Relaxed structures: Fm-3m MgSe(100) on P-4m2 AlGaAs2(100) [zincblende (110)]

3 cells of MgSe(100) on 2 of AlGaAs2(100), with [011] along [010]; the film is strained by +3.7% and −1.9% in the plane and −0.4% along its normal. The learned potential PET-MAD placed the film on the substrate, for up to three pairs of terminations. DFT then relaxed up to 6 Å on each side of the interface, with the rest of the substrate held and the rest of the film rigid, and the same atoms of each slab alone.

The strained slab of Fm-3m MgSe(100) alone (21 Mg and 21 Se atoms), relaxed in r2SCAN+rVV10:
42
Lattice="3.9959 0 0 0 11.3438 0 0 0 30.24" pbc="T T F"
Se 1.994 0.318 6.883
Se 1.994 4.099 6.883
Se 1.994 7.88 6.883
Mg 3.992 2.209 7.112
Mg 3.992 5.99 7.112
Mg 3.992 9.771 7.112
Mg 1.995 0.319 9.627
Mg 1.995 4.1 9.627
Mg 1.995 7.881 9.627
Se 3.993 2.209 9.718
Se 3.993 5.99 9.718
Se 3.993 9.771 9.718
Se 1.996 0.32 12.404
Mg 3.994 2.211 12.404
Se 1.996 4.101 12.404
Mg 3.994 5.992 12.404
Se 1.996 7.883 12.404
Mg 3.994 9.773 12.404
Mg 1.996 0.32 15.12
Se 3.994 2.211 15.12
Mg 1.996 4.101 15.12
Se 3.994 5.992 15.12
Mg 1.996 7.883 15.12
Se 3.994 9.773 15.12
Se 1.996 0.32 17.836
Mg 3.994 2.211 17.836
Se 1.996 4.101 17.836
Mg 3.994 5.992 17.836
Se 1.996 7.883 17.836
Mg 3.994 9.773 17.836
Se 3.992 2.207 20.51
Se 3.992 5.988 20.51
Se 3.992 9.77 20.51
Mg 1.998 0.321 20.613
Mg 1.998 4.102 20.613
Mg 1.998 7.883 20.613
Mg 0.006 2.208 23.129
Mg 0.006 5.989 23.129
Mg 0.006 9.771 23.129
Se 2.004 0.314 23.336
Se 2.004 4.095 23.336
Se 2.004 7.876 23.336

The interface (12 Al, 24 As, 12 Ga, 21 Mg and 21 Se atoms), relaxed in r2SCAN+rVV10:
90
Lattice="3.9959 0 0 0 11.3438 0 0 0 56" pbc="T T F"
As 3.987 1.241 7.405
As 3.987 6.913 7.405
Al 1.989 2.427 8.062
Al 1.989 8.099 8.062
Ga 0 0.022 9.553
As 1.997 4.26 9.644
Ga 0 5.694 9.553
As 1.997 9.932 9.644
As 3.993 1.405 11.619
Al 1.996 2.828 11.645
As 3.993 7.076 11.619
Al 1.996 8.499 11.645
Ga 0 0 13.63
As 1.998 4.251 13.63
Ga 0 5.672 13.63
As 1.998 9.923 13.63
As 0 1.421 15.628
Al 1.998 2.836 15.628
As 0 7.093 15.628
Al 1.998 8.508 15.628
Ga 0 0 17.626
As 1.998 4.251 17.626
Ga 0 5.672 17.626
As 1.998 9.923 17.626
As 0 1.421 19.624
Al 1.998 2.836 19.624
As 0 7.093 19.624
Al 1.998 8.508 19.624
Ga 0 0 21.622
As 1.998 4.251 21.622
Ga 0 5.672 21.622
As 1.998 9.923 21.622
As 0 1.421 23.62
Al 1.998 2.836 23.62
As 0 7.093 23.62
Al 1.998 8.508 23.62
As 1.997 4.335 25.563
Ga 3.995 11.277 25.582
Ga 3.995 5.742 25.66
As 1.997 9.856 25.654
Al 1.996 2.821 27.444
As 3.994 1.465 27.47
As 3.994 7.104 27.769
Al 1.996 8.549 27.759
Ga 3.994 0.043 29.419
Ga 3.994 5.27 29.414
As 1.996 3.948 29.562
As 1.996 10.048 29.675
Se 3.994 1.196 31.884
Mg 1.996 3.088 32.08
Se 3.993 5.179 32.236
Mg 1.995 10.537 32.283
Mg 1.995 6.977 32.538
Se 3.993 8.729 32.453
Mg 3.994 1.233 34.948
Se 1.996 3.107 34.855
Mg 3.994 5.033 34.97
Mg 3.993 8.798 35.028
Se 1.996 10.75 34.992
Se 1.996 6.876 35.137
Se 3.994 1.238 37.723
Mg 1.996 3.129 37.723
Se 3.994 5.019 37.723
Mg 1.996 6.91 37.723
Se 3.994 8.8 37.723
Mg 1.996 10.691 37.723
Mg 3.994 1.238 40.439
Se 1.996 3.129 40.439
Mg 3.994 5.019 40.439
Se 1.996 6.91 40.439
Mg 3.994 8.8 40.439
Se 1.996 10.691 40.439
Se 3.994 1.238 43.155
Mg 1.996 3.129 43.155
Se 3.994 5.019 43.155
Mg 1.996 6.91 43.155
Se 3.994 8.8 43.155
Mg 1.996 10.691 43.155
Se 1.994 3.125 45.828
Se 1.994 6.906 45.828
Se 1.994 10.688 45.828
Mg 0 1.239 45.931
Mg 0 5.02 45.931
Mg 0 8.801 45.931
Mg 2.003 3.126 48.447
Mg 2.003 6.907 48.447
Mg 2.003 10.689 48.447
Se 0.005 1.232 48.654
Se 0.005 5.013 48.654
Se 0.005 8.794 48.654
